Relaxed structures from a DFT study of Me-amd adsorbed on Ni/Si-terminated NiSi(010) (axes b < a < c)

They can include metastable forms and reference structures, such as a clean host or a free molecule. Learned potentials proposed many of the starting structures, and made any amorphous part.

A slab (C4H9N2Ni40Si40), relaxed in rev-vdW-DF2 with the first 32 atoms held:
95
Lattice="11.2008 0 0 -5.6004 10.3126 0 0 0 25" pbc="T T F"
Ni 1.742 0.04 6
Ni 7.342 0.04 6
Si -0.473 0.931 6
Si 5.128 0.931 6
Ni 1.058 2.618 6
Ni 6.659 2.618 6
Si 3.273 3.509 6
Si 8.873 3.509 6
Ni 1.742 5.196 6
Ni 7.343 5.196 6
Si -0.473 6.087 6
Si 5.128 6.087 6
Ni 1.058 7.774 6
Ni 6.659 7.774 6
Si -2.328 8.666 6
Si 3.273 8.666 6
Si 2.328 1.647 7.682
Si 7.928 1.647 7.682
Ni -1.058 2.538 7.682
Ni 4.542 2.538 7.682
Si 0.473 4.225 7.682
Si 6.073 4.225 7.682
Ni -1.742 5.117 7.682
Ni 3.858 5.117 7.682
Si -3.273 6.803 7.682
Si 2.328 6.803 7.682
Ni -1.058 7.695 7.682
Ni 4.542 7.695 7.682
Si 0.473 9.382 7.682
Si 6.073 9.382 7.682
Ni -1.742 10.273 7.682
Ni 3.858 10.273 7.682
Si -0.439 0.946 9.317
Ni 1.074 2.641 9.334
Si 8.855 3.53 9.324
Ni 1.761 5.2 9.34
Si 5.141 6.088 9.348
Si 3.242 8.663 9.336
Ni 1.764 0.049 9.371
Ni 7.316 0.047 9.387
Si 5.101 0.944 9.379
Ni 6.636 2.627 9.361
Si 3.296 3.502 9.376
Ni 7.343 5.209 9.353
Si -0.465 6.099 9.353
Ni 1.044 7.785 9.364
Ni 6.676 7.782 9.394
Si -2.315 8.674 9.371
Ni -1.054 2.562 10.947
Ni 3.861 10.287 10.945
Si 2.318 1.672 11.044
Si 7.986 1.688 10.982
Si 0.491 4.225 11.018
Si 6.05 4.209 11.03
Ni -1.707 5.109 11.018
Ni 3.879 5.109 11.032
Si 2.353 6.785 11.024
Ni 4.524 7.683 10.997
Si 5.997 9.407 10.99
Ni 4.507 2.525 11.14
Si -3.236 6.778 11.065
Ni -1.092 7.697 11.088
Si 0.435 9.362 11.058
Ni -1.732 10.295 11.111
Ni 1.605 0.126 12.514
Ni 7.397 0.096 12.473
Ni 6.716 2.639 12.529
Ni 6.644 7.842 12.488
Ni 1.007 2.656 12.581
Ni 1.754 5.231 12.585
Ni 7.352 5.182 12.556
Si -0.342 6.058 12.619
Ni 1.1 7.804 12.557
Si 3.219 8.66 12.64
Si 5.245 0.885 12.717
Si 10.675 0.953 12.681
Si 3.15 3.498 12.708
Si 8.86 3.454 12.687
Si 5.236 6.073 12.65
Si -2.451 8.785 12.679
N -1.825 8.821 14.423
N 4.717 0.671 14.483
H -2.295 6.78 14.489
H 5.718 2.504 14.69
C -1.407 9.909 15.094
C -2.187 7.617 15.192
C 5.157 1.798 15.325
H 4.299 2.343 15.747
H -3.152 7.734 15.71
H -1.397 7.353 15.909
H 5.833 1.468 16.127
C -1.51 9.926 16.596
H 3.775 0.602 16.949
H -2.229 9.19 16.962
H -0.529 9.71 17.052

A slab (C4H9N2Ni40Si40), relaxed in rev-vdW-DF2 with the first 32 atoms held:
95
Lattice="11.2008 0 0 -5.6004 10.3126 0 0 0 25" pbc="T T F"
Ni 1.742 0.04 6
Ni 7.342 0.04 6
Si -0.473 0.931 6
Si 5.128 0.931 6
Ni 1.058 2.618 6
Ni 6.659 2.618 6
Si 3.273 3.509 6
Si 8.873 3.509 6
Ni 1.742 5.196 6
Ni 7.343 5.196 6
Si -0.473 6.087 6
Si 5.128 6.087 6
Ni 1.058 7.774 6
Ni 6.659 7.774 6
Si -2.328 8.666 6
Si 3.273 8.666 6
Si 2.328 1.647 7.682
Si 7.928 1.647 7.682
Ni -1.058 2.538 7.682
Ni 4.542 2.538 7.682
Si 0.473 4.225 7.682
Si 6.073 4.225 7.682
Ni -1.742 5.117 7.682
Ni 3.858 5.117 7.682
Si -3.273 6.803 7.682
Si 2.328 6.803 7.682
Ni -1.058 7.695 7.682
Ni 4.542 7.695 7.682
Si 0.473 9.382 7.682
Si 6.073 9.382 7.682
Ni -1.742 10.273 7.682
Ni 3.858 10.273 7.682
Ni 1.727 0.06 9.349
Ni 1.764 5.19 9.333
Si -0.416 6.081 9.303
Si 5.149 6.099 9.328
Ni 6.638 7.796 9.349
Si -2.364 8.7 9.304
Ni 7.368 0.054 9.362
Si -0.495 0.926 9.385
Si 5.13 0.982 9.354
Ni 1.059 2.625 9.391
Ni 6.668 2.628 9.382
Si 3.281 3.477 9.371
Si 8.862 3.481 9.354
Ni 7.334 5.19 9.384
Ni 1.078 7.799 9.353
Si 3.285 8.675 9.369
Ni -1.735 5.114 10.921
Ni -1.067 7.715 10.873
Si 2.337 1.63 11.037
Si 0.442 4.271 11.032
Ni 3.868 5.11 10.95
Si -3.204 6.841 10.963
Si 2.305 6.774 11.036
Si 0.448 9.413 10.982
Ni -1.714 10.301 10.994
Si 7.97 1.592 11.07
Ni -1.051 2.53 11.054
Si 6.035 4.208 11.074
Ni 4.504 7.68 11.062
Si 6.064 9.358 11.051
Ni 3.908 10.227 11.132
Ni 4.488 2.556 11.171
Ni 1.096 2.696 12.529
Ni 7.404 5.264 12.472
Ni 0.906 7.827 12.489
Ni 6.787 7.82 12.528
Ni 1.805 0.035 12.555
Ni 6.687 2.618 12.562
Si 8.797 3.501 12.643
Ni 1.588 5.32 12.644
Si -0.56 6.114 12.631
Si 5.255 6.126 12.596
Ni 1.772 10.27 12.581
Si 5.263 0.847 12.679
Si -0.307 0.925 12.676
Si 3.158 3.723 12.743
Si -2.255 8.625 12.667
Si 3.124 8.39 12.816
N 3.107 4.997 14.084
C 4.155 6.106 14.208
N 3.573 7.456 14.265
H 1.702 3.843 15.153
H 5.516 4.82 15.301
C 2.443 4.629 15.355
C 5.087 5.83 15.392
H 5.921 6.548 15.385
H 2.801 9.037 15.402
C 3.355 8.1 15.565
H 1.911 5.498 15.771
H 3.16 4.244 16.099
H 4.303 8.355 16.068
H 2.754 7.477 16.246
H 4.582 5.908 16.367
